Relaxed structures: In0.0625Ga0.9375As0.6875P0.3125/In0.0625Al0.9375P on GaAs(001)

Each layer is strained to the substrate's lattice, and an alloy is one quasirandom cell.

A superlattice of the two layers (Al22As15Ga22In4P33), relaxed in r2SCAN:
96
Lattice="7.9917 0 0 0 7.9917 0 0 0 32.6829" pbc="T T T"
Ga 0.007 4.005 0.693
In 0.041 7.979 0.711
Ga 3.987 3.995 0.76
Ga 3.948 7.991 0.764
As 6.014 4.005 2.134
As 1.978 4.003 2.158
P 2.072 7.983 2.205
As 5.918 7.982 2.194
Ga 1.969 1.956 3.529
Ga 6.033 2.008 3.544
Ga 2.008 6.035 3.564
Ga 5.99 5.984 3.581
P 0.001 1.981 4.886
As 4.002 1.996 4.902
P 0 6.01 4.887
P 4.001 5.999 4.899
Ga 0.003 3.998 6.192
Ga 3.994 4.045 6.225
Ga 7.948 7.989 6.237
Ga 4.043 7.947 6.272
As 2.004 4.004 7.611
As 5.988 4.004 7.615
As 1.991 7.985 7.625
P 6.002 7.984 7.625
Ga 2.012 2.006 9.015
Ga 5.978 1.954 8.986
Ga 2.004 5.987 9.027
Ga 5.986 6.038 8.997
As 7.986 2.064 10.378
As 7.986 5.928 10.381
As 3.997 1.969 10.45
As 3.997 6.024 10.451
Ga 4.005 3.996 11.824
Ga 7.982 4.002 11.848
Ga 3.951 0 11.933
In 0.044 7.987 11.927
As 2.014 4.003 13.242
As 5.978 4.005 13.262
P 2.09 7.985 13.396
As 5.906 7.986 13.393
Ga 1.999 1.997 14.67
Ga 6.004 2.037 14.712
Ga 2.04 5.995 14.705
Ga 5.961 5.959 14.749
P 0.015 2.094 15.983
P 0.014 5.899 15.981
As 3.989 2.015 16.116
P 3.989 5.978 16.11
Al 0.013 4.001 17.403
In 0.003 7.99 17.404
Al 3.988 4.039 17.483
Al 3.996 7.95 17.464
P 1.981 4.005 18.78
P 6.015 4.005 18.761
P 5.912 7.983 18.849
P 2.083 7.984 18.853
Al 2.01 2.011 20.115
Al 5.984 2.013 20.108
Al 2.001 5.982 20.131
Al 5.993 5.979 20.124
P -0.001 1.997 21.42
P 3.998 2.01 21.437
P -0.001 5.994 21.439
P 3.998 5.982 21.442
Al 3.997 0.001 22.75
Al 0 3.992 22.75
Al 3.996 3.995 22.749
Al -0.001 0.003 22.752
P 1.997 0.001 24.074
P 5.995 0.001 24.074
P 2.009 3.994 24.056
P 5.983 3.994 24.056
Al 2.01 2.009 25.382
Al 5.98 2.009 25.38
Al 2.009 5.982 25.38
Al 5.981 5.982 25.378
P 3.997 1.988 26.721
P 7.989 2.091 26.655
P 7.989 5.899 26.655
P 3.997 6.002 26.721
Al 3.998 3.994 28.027
Al 3.996 0.001 28.069
In 7.989 0 28.083
Al 7.986 3.995 28.065
P 2.021 3.993 29.359
P 5.966 3.994 29.38
P 2.103 0.001 29.493
P 5.885 0.001 29.499
Al 2.033 2.036 30.734
Al 2.036 5.954 30.726
Al 5.949 5.963 30.746
Al 5.952 2.028 30.752
P 0.006 2.09 31.979
P 0.006 5.899 31.958
P 3.982 2.012 32.115
P 3.982 5.978 32.112
